Relaxed surfaces of KSb5VTi2 (Cmmm)

Miller indices refer to the conventional cell with roughly a = 5.6 Å, b = 9.7 Å, c = 9.0 Å. A slab's termination, or an adsorbate's site, needn't be the most stable one. Unless it was free, the lattice is the bulk crystal's, which may come from another functional.

A (001) slab (4 K, 20 Sb, 8 Ti and 4 V atoms), relaxed in r2SCAN+rVV10:
36
Lattice="5.5606 0 0 -0.0581 9.6645 0 0 0 33.4875" pbc="T T F"
K 0 0 8.541
Sb 5.519 3.261 9.936
Sb -0.017 6.404 9.936
Sb 2.793 1.681 9.951
Sb 2.71 7.984 9.951
Ti 2.78 0 12.239
Sb 0 0 12.279
Ti 1.372 2.417 12.259
V 4.158 2.419 12.255
Ti -0.029 4.832 12.273
Sb 2.751 4.832 12.266
V 1.345 7.245 12.255
Ti 4.131 7.248 12.259
Sb 2.799 1.618 14.569
Sb 5.513 3.202 14.582
Sb -0.01 6.462 14.582
Sb 2.704 8.047 14.569
K 0 0 16.749
K 2.751 4.832 16.738
Sb 2.799 1.63 18.906
Sb 5.513 3.215 18.919
Sb -0.011 6.45 18.919
Sb 2.703 8.034 18.906
Sb 0 0 21.221
Ti 2.78 0 21.214
Ti 1.38 2.415 21.229
V 4.154 2.413 21.232
Ti -0.029 4.832 21.248
Sb 2.751 4.832 21.209
Ti 4.123 7.249 21.229
V 1.348 7.251 21.232
Sb 5.519 3.152 23.536
Sb -0.017 6.513 23.536
Sb 2.792 1.571 23.552
Sb 2.71 8.093 23.552
K 2.751 4.832 24.946

A (111) slab (6 K, 30 Sb, 12 Ti and 6 V atoms), relaxed in r2SCAN+rVV10:
54
Lattice="5.5606 0 0 -0.0581 20.3666 0 0 0 28.3206" pbc="T T F"
Sb 5.503 16.362 7.807
Ti 2.694 16.286 7.903
Sb 2.734 13.557 8.02
Sb 5.278 3.331 8.07
Sb 2.691 2.612 9.322
Sb 0.003 12.818 9.442
Ti 1.206 4.958 9.817
V 4.138 4.917 9.895
Sb 5.271 7.339 9.899
V 1.41 15.21 9.875
Ti 4.125 15.183 9.929
K 5.476 20.31 10.025
K 2.758 10.318 10.121
Sb 2.728 17.661 10.262
Sb 2.699 6.822 11.309
Sb 0.007 16.864 11.675
Ti 2.728 3.968 11.921
Sb 5.518 3.932 11.992
Ti -0.02 14.024 12.045
Sb 2.767 14.032 12.042
Sb 2.741 1.176 12.371
Sb -0.024 11.211 12.442
Sb 0.017 0.436 13.76
Sb 2.824 10.487 13.907
V 1.371 2.861 14.141
Ti 4.16 2.864 14.143
K 0 7.89 14.16
Ti 1.401 12.916 14.177
V 4.189 12.919 14.179
K 2.751 18.074 14.16
Sb 2.736 5.293 14.414
Sb -0.017 15.345 14.561
Sb 0.024 4.569 15.878
Sb 2.82 14.604 15.949
Sb 2.793 1.748 16.278
Ti 0.02 1.756 16.275
Sb 0.042 11.849 16.329
Ti 2.833 11.813 16.399
Sb 5.495 19.283 16.646
Sb 2.862 8.958 17.012
Sb 2.774 18.486 18.059
K 2.802 5.463 18.2
K 0.026 15.837 18.296
Ti 1.435 0.598 18.391
V 4.151 0.571 18.446
Sb 0.29 8.441 18.422
V 1.422 10.863 18.425
Ti 4.354 10.822 18.504
Sb -0.003 2.963 18.878
Sb 2.869 13.169 18.998
Sb 2.827 2.223 20.301
Sb 0.283 12.45 20.251
Ti 2.809 19.861 20.417
Sb 0 19.785 20.514

A (021) slab (6 K, 30 Sb, 12 Ti and 6 V atoms), relaxed in r2SCAN+rVV10:
54
Lattice="5.5896 0 0 0 20.3428 0 0 0 28.2693" pbc="T T F"
Sb 0 16.238 7.745
Sb 2.795 13.458 8.016
V 2.795 16.082 7.989
Sb 0 3.131 8.112
Sb 2.795 2.531 9.306
Sb 0 12.694 9.563
Ti 1.346 4.906 9.808
Ti 4.244 4.906 9.808
Ti 1.392 15.121 9.906
Ti 4.197 15.121 9.906
K 0 20.202 9.953
Sb 0 7.345 10.096
Sb 2.795 17.618 10.126
K 2.795 10.209 10.171
Sb 2.795 6.769 11.367
Sb 0 16.828 11.685
V 2.795 3.928 11.849
Sb 0 3.874 11.936
V 0 14.02 12.095
Sb 2.795 14.035 12.061
Sb 2.795 1.166 12.242
Sb 0 11.249 12.449
Sb 0 0.386 13.743
Sb 2.795 10.5 13.998
Ti 1.395 2.835 14.062
Ti 4.195 2.835 14.062
K 0 7.899 14.135
K 2.795 18.071 14.135
Ti 1.395 12.964 14.207
Ti 4.195 12.964 14.207
Sb 2.795 5.299 14.271
Sb 0 15.412 14.526
Sb 0 4.55 15.82
Sb 2.795 14.633 16.028
V 0 1.779 16.174
Sb 2.795 1.763 16.208
Sb 0 11.925 16.334
V 2.795 11.871 16.42
Sb 0 19.314 16.584
Sb 2.795 9.03 16.903
K 2.795 5.59 18.098
Sb 2.795 18.524 18.143
Sb 0 8.454 18.174
K 0 15.94 18.317
Ti 1.392 0.677 18.363
Ti 4.197 0.677 18.363
Ti 1.346 10.893 18.462
Ti 4.244 10.893 18.462
Sb 0 3.105 18.706
Sb 2.795 13.267 18.963
Sb 0 12.668 20.157
Sb 2.795 2.341 20.253
V 2.795 20.06 20.28
Sb 0 19.904 20.524

A (111) slab (3 K, 15 Sb, 6 Ti and 3 V atoms), relaxed in r2SCAN+rVV10 with the first 12 atoms held:
27
Lattice="5.5606 0 0 2.7512 10.1833 0 0 0 27.9883" pbc="T T F"
Sb 2.796 6.755 11.701
Ti 2.78 3.945 12.034
Sb 5.561 3.945 12.034
Sb 2.764 1.135 12.366
Sb 5.606 0.385 13.757
V 1.405 2.799 14.16
Ti 4.185 2.799 14.16
K 5.561 7.89 14.16
Sb 2.764 5.212 14.563
Sb 5.606 4.462 15.955
Sb 2.809 1.652 16.287
Ti 5.59 1.652 16.287
Sb 2.743 6.261 7.802
Ti 5.494 6.184 7.904
Sb 5.532 3.455 8.022
Sb 2.8 2.715 9.438
V 4.203 5.113 9.878
Ti 6.922 5.09 9.925
K 5.558 0.049 10.002
Sb 5.524 7.564 10.259
Sb 2.805 8.949 16.85
V 4.189 0.619 18.33
K 2.855 5.51 18.272
Sb 5.819 8.383 18.281
Ti 1.542 0.566 18.409
Sb 5.633 2.896 18.966
Sb 3.034 2.142 20.197

A (112) slab (4 K, 20 Sb, 8 Ti and 4 V atoms), relaxed in r2SCAN+rVV10 with the first 15 atoms held:
36
Lattice="5.5606 0 0 -0.0581 13.1815 0 0 0 29.8885" pbc="T T F"
Sb -0.013 6.208 12.141
Sb 2.738 12.9 12.25
V 1.347 8.362 13.301
Ti 4.127 8.362 13.301
Sb 5.515 3.824 14.352
Sb 2.706 10.516 14.462
K 0 0 14.944
Ti -0.029 6.591 14.944
Sb 2.751 6.591 14.944
Sb 2.796 2.665 15.427
Sb -0.013 9.357 15.536
Ti 1.376 4.819 16.587
V 4.156 4.819 16.587
Sb 2.764 0.281 17.638
Sb 5.515 6.973 17.748
Sb 5.276 11.254 7.781
Sb 2.674 10.083 8.628
K 5.481 7.828 8.892
V 4.138 11.851 10.104
Ti 1.185 11.952 10.098
Sb 5.17 0.929 10.995
Sb 2.711 7.367 11.077
Ti 2.707 10.129 11.605
Sb 5.505 10.157 11.703
K 2.653 3.486 11.908
Sb 0.011 3.077 18.239
Ti 2.795 3.063 18.213
K 2.759 9.686 18.165
Sb -0.012 12.232 18.752
Sb 2.791 5.816 18.863
Ti 4.209 1.294 19.836
V 1.369 1.26 19.873
Sb 2.767 3.418 21.055
Ti 0.02 12.817 21.414
Sb 2.773 12.743 21.509
Sb 0.046 2.277 22.139

A (221) slab (5 K, 25 Sb, 10 Ti and 5 V atoms), relaxed in r2SCAN+rVV10 with the first 18 atoms held:
45
Lattice="5.5606 0 0 2.7512 18.5673 0 0 0 28.5901" pbc="T T F"
Sb 5.515 11.581 12.446
K 0 0 12.645
Sb 2.796 6.986 12.844
Sb 5.515 16.053 13.651
Ti 2.78 4.327 13.811
Sb 5.561 4.327 13.811
V 4.156 13.611 13.811
Ti 6.936 13.611 13.811
Sb 2.796 11.17 13.972
Sb 2.764 1.669 14.779
K 5.561 8.655 14.978
Sb 2.796 15.641 15.177
Sb 2.764 6.14 15.984
V 1.405 3.699 16.144
Ti 4.185 3.699 16.144
Ti 2.78 12.982 16.144
Sb 5.561 12.982 16.144
Sb 5.606 1.257 16.305
Sb 2.509 12.832 7.792
K 2.44 1.086 8.38
Sb 7.99 17.11 8.74
Sb 5.462 12.387 9.151
Ti 3.993 14.791 9.174
V 6.915 14.746 9.25
Sb 5.367 3.097 10.065
Sb 5.499 16.867 10.349
K 2.665 9.998 10.493
Sb 5.24 7.321 11.202
Ti 5.505 14.225 11.444
Sb 2.735 2.605 11.463
Ti 1.279 5.007 11.513
Sb 2.74 14.213 11.504
V 4.183 4.936 11.599
Sb 2.758 10.332 17.224
K 5.566 17.327 17.219
Sb 5.608 5.749 17.558
Ti 5.622 3.125 18.326
Sb 2.764 14.841 18.335
Sb 2.801 3.094 18.469
Ti 4.197 12.42 18.47
V 6.919 12.409 18.525
Sb 5.592 9.924 18.766
Sb 5.584 14.479 19.902
Ti 5.631 11.867 20.691
Sb 2.82 11.837 20.803

A (221) slab (5 K, 25 Sb, 10 Ti and 5 V atoms), relaxed in r2SCAN+rVV10 with the first 14 atoms held:
45
Lattice="5.5606 0 0 2.7512 18.5673 0 0 0 27.6229" pbc="T T F"
Sb 2.796 2.515 11.639
Sb 5.515 11.581 12.446
K 0 0 12.645
Sb 2.796 6.986 12.844
Sb 5.515 16.053 13.651
Ti 2.78 4.327 13.811
Sb 5.561 4.327 13.811
V 4.156 13.611 13.811
Ti 6.936 13.611 13.811
Sb 2.796 11.17 13.972
Sb 2.764 1.669 14.779
K 5.561 8.655 14.978
Sb 2.796 15.641 15.177
Sb 2.764 6.14 15.984
Sb 2.531 12.772 7.83
K 2.681 1.266 8.384
Sb 8.074 17.1 8.769
Sb 2.733 5.609 9.121
Ti 4.011 14.757 9.149
Sb 5.477 12.361 9.174
V 6.918 14.728 9.239
Ti 5.487 5.56 9.283
Sb 5.494 2.945 10.037
Sb 5.49 16.872 10.251
K 2.722 9.883 10.416
Sb 5.499 7.426 11.257
Ti 5.517 14.234 11.44
Ti 1.366 4.948 11.485
V 4.17 4.955 11.47
Sb 2.752 14.212 11.499
Ti 4.195 3.704 16.126
Sb 5.556 12.99 16.113
V 1.387 3.704 16.15
Ti 2.791 12.987 16.169
Sb 5.62 1.242 16.42
K 5.587 17.294 17.21
Sb 2.822 10.298 17.353
Sb 5.611 5.771 17.559
Ti 5.631 3.169 18.343
V 6.948 12.455 18.357
Sb 2.82 3.122 18.463
Ti 4.306 12.418 18.453
Sb 2.836 14.818 18.47
Sb 5.807 10.057 18.755
Sb 5.775 14.39 19.798

A (110) slab (3 K, 15 Sb, 6 Ti and 3 V atoms), relaxed in r2SCAN+rVV10 with the first 12 atoms held:
27
Lattice="5.5606 0 0 0 8.9637 0 0 0 30.0568" pbc="T T F"
K 2.809 0 12.612
Ti 0.029 4.482 12.612
Sb 2.809 4.482 12.612
Sb 0.013 2.166 14.238
Sb 0.013 6.797 14.238
Ti 1.434 4.482 15.028
V 4.214 4.482 15.028
Sb 2.855 2.166 15.819
Sb 2.855 6.797 15.819
K 0.058 0 17.445
Sb 0.058 4.482 17.445
Ti 2.838 4.482 17.445
K 5.243 0 8.26
Sb 2.52 2.317 9.264
Sb 2.52 6.647 9.264
Ti 4.077 4.482 10.219
V 1.422 4.482 10.309
Sb 5.559 2.186 10.873
Sb 5.559 6.777 10.873
Sb 2.821 2.163 19.132
Sb 2.821 6.801 19.132
Ti 4.26 4.482 19.841
V 1.424 4.482 19.893
Sb 0.093 2.136 20.733
Sb 0.093 6.828 20.733
Ti 0.137 4.482 22.13
Sb 2.883 4.482 22.24

A (021) slab (3 K, 15 Sb, 6 Ti and 3 V atoms), relaxed in r2SCAN+rVV10 with the first 12 atoms held:
27
Lattice="5.5896 0 0 -2.7948 10.1714 0 0 0 27.9779" pbc="T T F"
Sb 2.795 6.734 11.725
Sb 0 3.95 12.016
V 2.795 3.95 12.016
Sb 2.795 1.166 12.308
Sb 0 0.38 13.773
Ti 1.397 2.814 14.135
Ti 4.192 2.814 14.135
K 0 7.899 14.135
Sb 2.795 5.247 14.497
Sb 0 4.462 15.961
V 0 1.678 16.253
Sb 2.795 1.678 16.253
Sb 2.795 6.263 7.754
Sb 0 3.474 7.953
V 0 6.099 7.989
Sb 2.795 2.667 9.47
Ti 1.403 5.088 9.887
Ti 4.187 5.088 9.887
K 0 0.056 9.975
Sb 0 7.583 10.158
Sb 2.795 8.997 16.73
Sb 0 8.382 18.016
K 2.795 5.664 18.232
Ti 1.444 0.638 18.342
Ti 4.146 0.638 18.342
Sb 0 3.005 18.861
Sb 2.795 2.389 20.057

A (130) slab (8 K, 40 Sb, 16 Ti and 8 V atoms), relaxed in r2SCAN+rVV10:
72
Lattice="9.6647 0 0 0 17.9275 0 0 0 26.6809" pbc="T T F"
Ti 7.127 4.482 7.893
V 2.664 13.446 8.304
Sb 6.258 2.12 8.927
Sb 6.258 6.844 8.927
Sb 3.226 2.174 9.013
Sb 9.52 4.482 9.048
Sb 3.226 6.79 9.013
Ti 4.725 4.482 9.091
Sb 3.553 11.129 9.127
Sb 3.553 15.763 9.127
Sb 6.69 11.217 9.335
Sb 0.232 13.446 9.326
Sb 6.69 15.674 9.335
Ti 5.107 13.446 9.409
K 0.231 9.205 9.45
K 0.231 17.686 9.45
Ti 2.316 4.482 10.362
V 7.1 4.482 10.397
Ti 2.623 13.446 10.739
V 7.457 13.446 10.767
Sb 1.556 2.137 11.798
Sb 7.875 2.175 11.769
Sb 4.704 4.482 11.832
Ti 9.549 4.482 11.807
Sb 1.556 6.827 11.798
Sb 7.875 6.788 11.769
K 4.855 8.972 11.883
K 4.855 17.919 11.883
Sb 8.147 11.098 12.051
Ti 0.16 13.446 12.105
Sb 8.147 15.793 12.051
Sb 1.843 11.14 12.198
Sb 5.01 13.446 12.15
Sb 1.843 15.751 12.198
V 2.239 4.482 13.122
Ti 7.093 4.482 13.204
Ti 7.42 13.446 13.477
V 2.61 13.446 13.559
Sb 3.006 2.176 14.483
Sb 9.503 4.482 14.531
Sb 3.006 6.788 14.483
Sb 6.367 2.135 14.63
Ti 4.689 4.482 14.576
Sb 6.367 6.829 14.63
K 9.658 0.008 14.798
K 9.658 8.956 14.798
Sb 0.145 13.446 14.849
Sb 3.293 11.1 14.883
Sb 6.639 11.139 14.912
Ti 4.965 13.446 14.874
Sb 3.293 15.791 14.883
Sb 6.639 15.752 14.912
Ti 2.226 4.482 15.942
V 7.056 4.482 15.914
Ti 2.533 13.446 16.319
V 7.414 13.446 16.284
K 4.618 0.241 17.231
K 4.618 8.722 17.231
Sb 7.824 2.253 17.346
Ti 9.407 4.482 17.272
Sb 7.824 6.71 17.346
Sb 4.617 4.482 17.355
Sb 1.296 2.165 17.554
Sb 1.296 6.799 17.554
Ti 0.124 13.446 17.59
Sb 4.994 13.446 17.633
Sb 1.623 11.138 17.668
Sb 1.623 15.754 17.668
Sb 8.256 11.084 17.754
Sb 8.256 15.807 17.754
V 2.185 4.482 18.377
Ti 7.386 13.446 18.788

A (110) slab (6 K, 30 Sb, 12 Ti and 6 V atoms), relaxed in r2SCAN+rVV10:
54
Lattice="5.5606 0 0 0 17.9275 0 0 0 30.0568" pbc="T T F"
Sb 0.066 4.352 7.972
K 0.057 0.423 8.131
Ti 2.817 4.365 8.12
Sb 2.457 15.545 8.952
Sb 2.412 11.168 9.206
Sb 2.852 6.752 9.446
Sb 2.85 2.094 9.632
Ti 3.936 13.409 10.016
V 1.315 13.427 10.106
V 1.527 4.433 10.37
Ti 4.251 4.435 10.421
Sb 5.428 15.743 10.455
Sb 5.438 11.118 10.684
Sb 0.128 6.769 11.032
Sb 0.115 2.162 11.277
Ti 5.464 13.543 12.347
Sb 2.696 13.511 12.424
K 2.708 17.62 12.386
K 2.822 8.928 12.511
Ti 0.102 4.527 12.832
Sb 2.887 4.525 12.822
Sb 5.494 11.234 14
Sb 5.468 15.834 14.027
Sb 0.095 6.884 14.403
Sb 0.107 2.224 14.51
Ti 1.343 13.546 14.826
V 4.116 13.539 14.826
Ti 1.524 4.582 15.231
V 4.312 4.576 15.231
Sb 2.76 11.188 15.547
Sb 2.772 15.848 15.654
Sb 2.96 6.871 16.03
Sb 2.935 2.27 16.057
Ti 2.766 13.491 17.225
Sb 5.541 13.489 17.235
K 0.046 17.891 17.546
Sb 0.172 4.547 17.633
Ti 2.964 4.579 17.71
K 0.159 8.657 17.671
Sb 2.752 11.125 18.78
Sb 2.739 15.733 19.025
Sb 2.99 2.154 19.373
Sb 3 6.78 19.602
Ti 4.177 13.399 19.636
V 1.341 13.397 19.687
Ti 4.492 4.445 20.041
V 1.552 4.463 19.95
Sb 0.017 11.058 20.425
Sb 0.016 15.716 20.61
Sb 0.455 2.205 20.851
Sb 0.41 6.581 21.105
K 2.81 9.386 21.925
Ti 0.051 13.329 21.936
Sb 2.802 13.316 22.085

A (110) slab (10 K, 50 Sb, 20 Ti and 10 V atoms), relaxed in r2SCAN+rVV10:
90
Lattice="5.5606 0 0 0 17.9275 0 0 0 39.7213" pbc="T T F"
Sb 5.497 4.333 7.933
Ti 2.688 4.352 8.078
K 5.466 0.263 8.175
Sb 2.588 15.515 9.082
Sb 2.572 11.118 9.273
Sb 2.71 6.728 9.419
Sb 2.706 2.066 9.559
Ti 4.08 13.356 10.089
V 1.459 13.366 10.183
V 1.391 4.401 10.322
Ti 4.108 4.402 10.364
Sb 0.014 15.682 10.588
Sb 0.013 11.062 10.728
Sb 5.557 6.739 11.004
Sb 5.55 2.125 11.214
Ti 0.046 13.452 12.441
K 2.791 8.972 12.498
Sb 2.838 13.434 12.507
K 2.795 17.692 12.46
Sb 2.74 4.487 12.761
Ti 5.518 4.481 12.767
Sb 0.057 11.167 14.113
Sb 0.046 15.778 14.063
Sb 5.513 6.844 14.309
Sb 5.518 2.18 14.416
Ti 1.465 13.492 14.907
V 4.268 13.489 14.896
Ti 1.368 4.535 15.166
V 4.169 4.53 15.155
Sb 2.892 11.177 15.698
Sb 2.894 15.809 15.675
Sb 2.812 6.855 15.918
Sb 2.805 2.221 15.964
Sb 0.094 13.503 17.321
Ti 2.877 13.508 17.32
K 0.058 9.026 17.424
K 0.063 17.918 17.43
Sb 0.01 4.551 17.572
Ti 2.788 4.554 17.573
Sb 2.858 15.829 18.939
Sb 2.861 11.197 18.954
Sb 2.783 2.233 19.186
Sb 2.781 6.871 19.176
V 1.502 13.518 19.735
Ti 4.286 13.52 19.734
V 1.424 4.555 19.987
Ti 4.2 4.556 19.987
Sb 0.143 11.196 20.535
Sb 0.144 15.835 20.545
Sb 0.065 2.233 20.767
Sb 0.068 6.865 20.782
Ti 0.138 13.518 22.148
Sb 2.916 13.515 22.149
K 2.867 0.062 22.298
K 2.863 8.954 22.292
Ti 0.049 4.544 22.401
Sb 2.832 4.539 22.401
Sb 0.121 11.185 23.758
Sb 0.114 15.818 23.803
Sb 0.034 2.214 24.023
Sb 0.032 6.845 24.047
Ti 1.558 13.498 24.555
V 4.317 13.494 24.567
Ti 1.461 4.528 24.815
V 4.218 4.525 24.825
Sb 2.968 11.144 25.305
Sb 2.973 15.808 25.412
Sb 2.868 2.203 25.609
Sb 2.88 6.814 25.658
Ti 2.968 13.445 26.955
Sb 0.185 13.451 26.96
K 0.134 0.008 27.223
Sb 0.088 4.471 27.215
Ti 2.88 4.488 27.281
K 0.13 8.728 27.261
Sb 2.936 11.089 28.507
Sb 2.929 15.703 28.718
Sb 2.913 2.099 28.993
Sb 2.911 6.718 29.133
V 1.534 13.365 29.399
Ti 4.378 13.366 29.357
V 1.467 4.402 29.538
Ti 4.406 4.393 29.632
Sb 0.219 11.03 30.162
Sb 0.216 15.692 30.302
Sb 0.354 2.155 30.448
Sb 0.338 6.551 30.639
K 3.02 9.227 31.547
Ti 0.238 13.316 31.643
Sb 2.989 13.297 31.788
